Relaxed structures from a DFT study of interstitial Zn at the As core of the 90° Shockley partial in GaAs (F-43m)

They can include metastable forms and reference structures, such as a clean host or a free molecule. Learned potentials proposed many of the starting structures, and made any amorphous part.

The defect in the dipole's cell (As288Ga288Zn, charge +2), relaxed in r2SCAN:
577
Lattice="19.6274 -19.6999 0.0151 21.968 19.6999 -0.0305 0 0 16.0337" pbc="T T T"
Ga 22.731 -15.997 0.009
As 22.629 -13.541 0.006
Ga 18.028 -12.7 0.009
As 10.983 -10.216 0.016
As 17.978 -10.244 0.005
Ga 20.303 -9.431 0.005
As 20.328 -6.974 0.006
As 27.2 -6.996 0
Ga 22.646 -6.156 0.002
Ga 29.504 -6.215 0.018
Ga 8.591 -6.105 0.014
As 29.556 -3.751 0.012
As 8.503 -3.653 0.017
As 22.762 -3.695 0.001
Ga 3.807 -2.862 0.014
Ga 18.194 -2.866 0
As 18.534 -0.422 0.001
Ga 1.108 0.415 0.02
As 21.139 2.87 -0.004
As 14.36 2.998 -0.009
Ga 30.555 3.551 -0.002
Ga 16.64 3.749 0
Ga 23.464 3.708 -0.009
Ga 37.79 3.706 -0.019
As 30.585 6.111 -0.012
As 16.708 6.184 0.006
As 23.57 6.163 -0.002
Ga 18.998 6.991 -0.002
Ga 25.885 6.991 -0.002
As 12.132 9.405 -0.012
As 19.019 9.436 0.003
As 25.934 9.445 -0.002
Ga 14.427 10.198 0.026
Ga 21.311 10.267 -0.007
Ga 28.248 10.28 0.007
As 21.276 12.72 -0.01
As 28.242 12.737 -0.006
Ga 16.685 13.458 -0.008
Ga 23.576 13.548 -0.013
As 23.471 16.001 -0.022
Ga 18.851 16.791 -0.021
As 3.447 -0.414 0.077
Ga 7.909 0.398 0.058
As 14.402 12.639 0.068
Ga 31.862 -3.024 0.218
Ga 13.889 0.617 0.268
As 32.435 -0.617 0.727
Ga 11.645 0.608 1.303
As 34.727 -0.614 1.746
Ga 12.184 -6.038 1.942
As 12.243 -3.562 1.852
As 28.745 -0.5 1.946
Ga 24.319 0.419 1.932
As 10.971 2.928 1.895
Ga 8.707 7.004 1.945
As 16.995 -16.819 2.009
Ga 19.303 -15.985 2.014
As 19.18 -13.533 2.011
As 26.048 -13.51 1.988
Ga 14.617 -12.678 2.018
Ga 21.489 -12.714 2.009
As 21.444 -10.261 2.007
As 28.307 -10.264 1.989
As 14.474 -10.226 2.008
Ga 30.615 -9.517 2.002
Ga 9.816 -9.361 2.025
Ga 16.83 -9.416 2.014
Ga 23.747 -9.438 2.007
As 30.604 -7.087 2.009
As 16.847 -6.954 2.019
As 23.767 -6.987 2.006
As 9.829 -6.881 2.016
Ga 26.071 -6.189 2.002
Ga 19.187 -6.148 2.012
As 5.022 -3.664 2.027
As 19.308 -3.689 2.017
As 26.153 -3.73 2
Ga 28.454 -2.967 2.014
Ga 35.107 -3.041 2.009
Ga 21.644 -2.86 2.002
Ga 14.689 -2.805 1.979
As 21.969 -0.411 1.984
Ga 17.501 0.412 2.031
Ga 39.279 0.425 1.971
As 4.241 2.871 1.999
As 17.716 2.868 2.004
As 24.629 2.869 1.987
Ga 34.267 3.53 1.988
Ga 20.016 3.699 2.004
Ga 26.992 3.661 1.995
Ga 6.496 3.751 1.96
Ga 13.213 3.816 1.968
As 27.053 6.131 2
As 34.13 6.09 1.989
As 13.27 6.234 2.002
As 20.122 6.153 2.003
Ga 15.572 6.98 2.01
Ga 22.423 6.992 2.003
Ga 29.352 7.002 2.041
As 15.578 9.417 2.026
As 22.463 9.447 2.001
As 29.459 9.465 2.014
Ga 17.865 10.237 2.008
Ga 24.77 10.282 2.001
As 17.829 12.685 2.007
As 24.755 12.738 1.996
Ga 20.112 13.521 1.996
Ga 27.07 13.579 2.002
As 20.004 15.975 1.984
Ga 22.284 16.815 1.981
As 21.961 19.272 1.985
Ga 32.888 -6.313 2.113
Ga 7.344 -2.788 2.064
As 15.212 -0.397 2.06
Ga 4.649 0.423 2.065
As 31.757 2.732 2.104
Zn 31.737 5.267 2.083
As 32.855 -3.875 2.236
As 7.031 -0.338 2.203
Ga 30.989 0.275 2.478
As 11.757 -0.36 3.633
Ga 11.195 -2.746 3.914
As 38.084 -0.433 3.915
Ga 27.625 0.378 3.915
Ga 35.707 0.397 3.882
Ga 9.86 3.797 3.924
As 9.847 6.228 3.942
As 20.445 -16.824 4.018
Ga 22.739 -15.996 4.021
As 15.695 -13.546 4.034
As 22.624 -13.546 4.014
Ga 18.028 -12.709 4.016
Ga 24.916 -12.726 4.008
As 17.98 -10.254 4.015
As 24.868 -10.28 4.008
As 10.982 -10.22 4.028
Ga 27.163 -9.487 3.999
Ga 13.322 -9.364 4.019
Ga 20.304 -9.438 4.012
As 27.157 -7.052 4.006
As 20.33 -6.983 4.011
As 13.328 -6.885 3.985
Ga 29.466 -6.348 4.013
Ga 22.644 -6.158 4.008
Ga 15.69 -6.1 4.023
Ga 8.669 -5.989 4.03
As 29.455 -3.928 4.005
As 36.237 -3.771 4.032
As 22.755 -3.702 4.004
As 15.781 -3.638 4.03
As 8.7 -3.487 4.031
Ga 3.782 -2.874 4.019
Ga 25.067 -2.887 4.002
Ga 18.165 -2.846 4.018
As 3.444 -0.421 4.018
As 25.33 -0.43 3.977
Ga 1.129 0.421 3.995
Ga 14.055 0.396 4.048
Ga 20.87 0.42 4.023
As 28.126 2.811 4.024
As 35.442 2.848 4.014
As 14.286 2.868 3.956
As 21.152 2.872 4.003
As 7.576 2.995 3.989
Ga 16.579 3.682 4.002
Ga 23.479 3.704 3.998
Ga 37.784 3.693 3.978
As 16.678 6.136 4.012
As 23.584 6.166 4.001
Ga 12.137 7.011 4.003
Ga 18.974 6.96 4.006
Ga 25.9 7.004 4.005
As 12.128 9.438 4.01
As 19.006 9.412 4.007
As 25.957 9.467 4.001
Ga 14.436 10.188 4.038
Ga 21.299 10.252 4.006
Ga 28.277 10.322 4.013
As 21.267 12.707 4.001
As 28.302 12.798 4
Ga 16.685 13.476 4.019
Ga 23.565 13.536 3.997
As 23.453 15.988 3.987
Ga 18.853 16.811 3.981
As 18.524 -0.404 4.075
As 30.565 6.097 4.132
Ga 32.977 7.014 4.087
As 14.42 12.62 4.078
Ga 31.669 -3.069 4.24
Ga 30.539 3.526 4.194
Ga 8.072 0.607 4.288
As 31.142 -0.655 4.803
Ga 10.31 0.598 5.328
As 28.837 -0.632 5.775
As 34.781 -0.486 5.928
Ga 39.256 0.416 5.931
As 10.942 2.919 5.906
As 16.97 -16.825 6.021
Ga 19.285 -15.996 6.021
As 19.169 -13.541 6.025
As 26.047 -13.508 6.025
Ga 14.529 -12.681 6.031
Ga 21.481 -12.722 6.021
As 21.436 -10.268 6.019
As 28.309 -10.266 6.003
As 14.494 -10.222 6.012
Ga 30.61 -9.493 6.031
Ga 9.819 -9.368 6.047
Ga 16.832 -9.413 6.018
Ga 23.739 -9.448 6.011
As 30.602 -7.062 6.04
As 16.86 -6.958 6.011
As 23.755 -6.998 6.014
As 9.828 -6.887 6.031
Ga 26.06 -6.213 6.012
Ga 19.195 -6.149 6.014
Ga 12.179 -6.04 6.011
As 26.122 -3.765 6.013
As 4.997 -3.694 6.015
As 19.317 -3.695 6.01
As 12.231 -3.558 6.007
Ga 28.418 -3.042 5.991
Ga 35.081 -2.955 6.02
Ga 21.651 -2.866 6.011
Ga 7.304 -2.807 6.015
As 21.982 -0.418 6.02
Ga 24.296 0.434 6.003
As 4.237 2.876 6.013
As 17.695 2.865 6.012
As 24.614 2.881 6.008
Ga 13.232 3.709 5.97
Ga 20.009 3.687 6.005
Ga 26.965 3.69 6.014
Ga 34.248 3.688 6.041
Ga 6.503 3.753 6.019
As 20.117 6.146 6.01
As 13.256 6.158 5.991
As 27.049 6.156 6.015
As 34.175 6.15 6.04
Ga 8.712 6.995 5.963
Ga 15.551 6.954 6.018
Ga 22.422 6.98 6.007
As 15.571 9.397 6.038
As 22.461 9.436 6.007
As 29.451 9.481 6.024
Ga 17.863 10.218 6.012
Ga 24.769 10.266 6.009
As 17.836 12.665 6.011
As 24.745 12.721 6
Ga 20.112 13.527 6.003
Ga 27.057 13.556 5.999
As 20.004 15.986 5.991
Ga 22.286 16.825 5.99
As 21.977 19.285 5.965
Ga 32.896 -6.301 6.092
Ga 14.645 -2.776 6.057
As 6.75 -0.4 6.095
Ga 4.47 0.414 6.055
Ga 17.325 0.42 6.072
As 32.867 -3.862 6.175
As 14.933 -0.329 6.198
As 31.924 2.814 6.173
Ga 29.343 7.03 6.158
Ga 32.563 0.428 6.475
As 10.199 -0.387 7.638
Ga 10.815 -2.769 7.914
As 25.498 -0.426 7.941
Ga 27.882 0.408 7.907
Ga 35.934 0.384 7.884
Ga 9.875 3.767 7.926
As 20.436 -16.826 8.028
Ga 22.729 -15.997 8.027
As 15.689 -13.528 8.031
As 22.628 -13.541 8.024
Ga 18.015 -12.703 8.03
Ga 24.912 -12.683 8.017
As 10.984 -10.238 8.043
As 17.977 -10.246 8.026
As 24.881 -10.24 8.017
Ga 13.322 -9.399 8.02
Ga 20.299 -9.432 8.023
Ga 27.185 -9.445 8.006
As 20.328 -6.975 8.024
As 27.201 -6.996 8.017
As 13.358 -6.933 7.992
Ga 22.645 -6.155 8.02
Ga 29.504 -6.213 8.037
Ga 8.591 -6.103 8.037
Ga 15.71 -6.132 8.019
As 29.559 -3.752 8.031
As 36.228 -3.799 8.007
As 8.503 -3.652 8.034
As 15.834 -3.679 8.013
As 22.762 -3.695 8.019
Ga 3.807 -2.862 8.031
Ga 18.193 -2.866 8.018
Ga 25.08 -2.872 8.013
As 18.533 -0.423 8.018
As 38.227 -0.438 7.966
Ga 1.107 0.415 8.039
Ga 20.85 0.421 8.002
As 35.45 2.825 8.021
As 7.632 2.877 7.999
As 21.139 2.87 8.013
As 28.176 2.851 7.988
As 14.36 2.998 8.007
Ga 16.64 3.75 8.017
Ga 23.464 3.708 8.012
Ga 37.765 3.714 8.004
As 9.842 6.2 7.962
As 16.708 6.184 8.023
As 23.57 6.163 8.016
Ga 12.139 6.973 7.993
Ga 18.998 6.991 8.015
Ga 25.889 6.987 8.029
Ga 32.94 6.981 8.03
As 12.133 9.404 8.004
As 19.018 9.437 8.02
As 25.937 9.444 8.016
Ga 14.427 10.198 8.043
Ga 21.311 10.267 8.012
Ga 28.254 10.281 8.038
As 21.276 12.721 8.008
As 28.242 12.738 8.012
Ga 16.685 13.458 8.008
Ga 23.575 13.548 8.005
As 23.47 16.001 7.996
Ga 18.848 16.795 7.997
As 3.446 -0.414 8.094
Ga 7.909 0.398 8.075
Ga 30.565 3.613 8.109
As 30.607 6.104 8.059
As 14.402 12.639 8.085
Ga 31.867 -3.028 8.234
Ga 13.888 0.617 8.286
As 32.429 -0.636 8.748
Ga 11.645 0.608 9.319
As 34.724 -0.621 9.759
As 12.243 -3.561 9.869
As 10.971 2.928 9.912
As 16.986 -16.815 10.026
Ga 19.295 -15.983 10.031
As 19.178 -13.532 10.028
As 26.048 -13.51 10.005
Ga 14.481 -12.732 10.032
Ga 21.486 -12.714 10.026
As 14.473 -10.254 10.026
As 21.445 -10.26 10.024
As 28.307 -10.264 10.006
Ga 30.615 -9.518 10.018
Ga 9.812 -9.369 10.046
Ga 16.812 -9.424 10.031
Ga 23.747 -9.436 10.024
As 30.605 -7.089 10.025
As 16.845 -6.96 10.036
As 23.77 -6.984 10.023
As 9.829 -6.885 10.033
Ga 26.074 -6.182 10.019
Ga 19.184 -6.15 10.029
Ga 12.181 -6.038 9.96
As 5.022 -3.664 10.043
As 19.307 -3.691 10.034
As 26.164 -3.723 10.016
Ga 35.105 -3.043 10.026
Ga 21.643 -2.86 10.019
Ga 28.466 -2.944 10.031
Ga 14.688 -2.804 9.996
As 28.788 -0.483 9.965
As 21.968 -0.411 10.002
Ga 17.5 0.412 10.049
Ga 24.319 0.423 9.951
Ga 39.274 0.43 9.989
As 4.241 2.871 10.015
As 17.716 2.868 10.021
As 24.63 2.871 10.004
Ga 34.155 3.579 10.019
Ga 20.015 3.699 10.02
Ga 26.993 3.673 10.014
Ga 6.497 3.751 9.977
Ga 13.213 3.816 9.985
As 27.08 6.142 10.017
As 34.106 6.079 10.01
As 13.27 6.234 10.018
As 20.122 6.153 10.02
Ga 8.706 7.004 9.962
Ga 15.572 6.981 10.028
Ga 22.423 6.991 10.02
As 15.578 9.418 10.043
As 22.464 9.447 10.018
As 29.459 9.443 10.031
Ga 17.865 10.237 10.025
Ga 24.772 10.28 10.018
As 17.828 12.685 10.024
As 24.755 12.738 10.012
Ga 20.111 13.523 10.013
Ga 27.07 13.58 10.018
As 20.002 15.976 10.001
Ga 22.281 16.817 9.998
As 21.957 19.274 10.002
Ga 32.888 -6.313 10.132
Ga 7.343 -2.786 10.081
As 15.211 -0.397 10.077
Ga 4.648 0.424 10.082
As 31.708 2.77 10.146
Ga 29.418 6.962 10.058
As 7.031 -0.337 10.22
As 32.855 -3.879 10.256
Ga 31.028 0.392 10.468
As 11.757 -0.359 11.65
Ga 11.194 -2.744 11.929
As 38.075 -0.431 11.931
Ga 27.637 0.394 11.915
Ga 35.695 0.408 11.893
Ga 9.861 3.797 11.941
As 20.445 -16.824 12.031
Ga 22.739 -15.995 12.036
As 15.686 -13.539 12.026
As 22.623 -13.546 12.03
Ga 18.013 -12.712 12.028
Ga 24.916 -12.725 12.024
As 17.979 -10.256 12.028
As 24.868 -10.279 12.025
As 10.986 -10.248 12.037
Ga 27.163 -9.486 12.015
Ga 13.313 -9.37 12.016
Ga 20.301 -9.438 12.027
As 27.158 -7.051 12.022
As 20.331 -6.983 12.027
As 13.327 -6.888 11.998
Ga 29.466 -6.346 12.028
Ga 22.644 -6.157 12.024
Ga 15.688 -6.101 12.036
Ga 8.67 -5.987 12.041
As 29.459 -3.928 12.017
As 36.235 -3.772 12.049
As 22.759 -3.701 12.02
As 15.781 -3.639 12.046
As 8.7 -3.486 12.048
Ga 3.781 -2.874 12.036
Ga 25.071 -2.883 12.015
Ga 18.163 -2.847 12.034
As 3.443 -0.421 12.034
As 25.341 -0.427 11.989
Ga 1.128 0.421 12.01
Ga 20.869 0.42 12.039
As 28.141 2.823 12.034
As 14.286 2.868 11.973
As 21.151 2.871 12.02
As 35.422 2.856 12
As 7.576 2.995 12.006
Ga 16.579 3.682 12.019
Ga 23.477 3.704 12.01
Ga 37.764 3.703 11.99
As 16.678 6.136 12.029
As 9.848 6.228 11.959
As 23.585 6.165 12.017
Ga 12.137 7.01 12.02
Ga 18.974 6.961 12.023
Ga 25.904 7 12.008
Ga 32.944 6.967 12.01
As 12.128 9.438 12.027
As 19.006 9.412 12.024
As 25.961 9.465 12.017
Ga 21.299 10.252 12.022
Ga 28.283 10.322 12.015
As 21.267 12.707 12.017
As 28.302 12.799 12.016
Ga 16.685 13.475 12.036
Ga 23.565 13.536 12.013
As 23.453 15.989 12.003
Ga 18.849 16.814 11.997
As 18.523 -0.405 12.092
Ga 14.055 0.397 12.064
Ga 30.548 3.607 12.127
As 30.603 6.096 12.078
Ga 14.435 10.189 12.056
As 14.419 12.62 12.097
Ga 31.667 -3.056 12.257
Ga 8.071 0.607 12.305
As 31.148 -0.648 12.782
Ga 10.309 0.598 13.344
As 28.846 -0.633 13.772
As 34.778 -0.486 13.943
Ga 39.255 0.416 13.942
As 10.942 2.919 13.923
As 16.972 -16.825 14.023
Ga 19.287 -15.996 14.034
As 19.169 -13.541 14.034
As 26.047 -13.508 14.042
Ga 14.528 -12.681 14.021
Ga 21.48 -12.722 14.036
As 21.437 -10.268 14.034
As 28.31 -10.266 14.019
As 14.494 -10.222 14.015
Ga 30.61 -9.493 14.047
Ga 9.821 -9.369 14.03
Ga 16.832 -9.413 14.029
Ga 23.739 -9.447 14.027
As 16.86 -6.958 14.025
As 23.756 -6.997 14.03
As 9.828 -6.887 14.043
Ga 26.06 -6.212 14.028
Ga 19.196 -6.149 14.029
Ga 12.179 -6.039 14.021
As 26.124 -3.764 14.027
As 4.998 -3.694 14.032
As 19.318 -3.695 14.025
As 12.231 -3.558 14.022
Ga 28.421 -3.04 14.001
Ga 35.078 -2.956 14.035
Ga 21.652 -2.866 14.026
Ga 7.304 -2.807 14.03
As 21.984 -0.418 14.034
Ga 24.298 0.433 14.012
As 4.237 2.876 14.029
As 17.695 2.864 14.029
As 24.613 2.881 14.024
Ga 13.232 3.709 13.987
Ga 20.009 3.687 14.021
Ga 26.962 3.691 14.003
Ga 34.248 3.69 14.033
Ga 6.503 3.753 14.035
As 20.117 6.146 14.026
As 13.256 6.158 14.008
As 27.049 6.156 14.029
As 34.174 6.152 13.998
Ga 8.712 6.995 13.98
Ga 15.551 6.954 14.035
Ga 22.422 6.98 14.02
Ga 29.346 7.031 13.959
As 22.461 9.436 14.023
As 29.452 9.483 14.037
Ga 17.863 10.218 14.029
Ga 24.769 10.266 14.018
As 17.836 12.665 14.028
As 24.745 12.721 14.016
Ga 20.112 13.527 14.019
Ga 27.057 13.555 14.013
As 20.005 15.985 14.005
Ga 22.286 16.826 14.006
As 21.977 19.285 13.98
As 30.602 -7.061 14.056
Ga 32.895 -6.297 14.111
Ga 14.645 -2.776 14.073
As 6.75 -0.4 14.111
Ga 4.471 0.414 14.071
Ga 17.325 0.42 14.089
As 31.925 2.814 14.125
As 15.572 9.397 14.056
As 32.863 -3.857 14.192
As 14.933 -0.329 14.214
Ga 32.552 0.428 14.461
As 10.199 -0.387 15.654
Ga 10.816 -2.77 15.929
Ga 27.885 0.394 15.896
Ga 35.941 0.368 15.896
Ga 9.875 3.767 15.943
As 20.437 -16.826 16.041
As 15.696 -13.533 16.024
Ga 24.912 -12.683 16.033
As 24.881 -10.24 16.033
Ga 13.33 -9.394 16.016
Ga 27.186 -9.446 16.022
As 13.359 -6.929 16.005
Ga 15.713 -6.131 16.032
As 36.227 -3.797 16.023
As 15.835 -3.678 16.029
Ga 25.079 -2.874 16.025
As 25.497 -0.428 15.954
As 38.234 -0.442 15.981
Ga 20.852 0.421 16.017
As 28.16 2.841 15.995
As 35.478 2.816 15.996
As 7.631 2.877 16.016
As 9.842 6.2 15.979
Ga 12.139 6.973 16.01
Ga 32.976 7.016 15.962
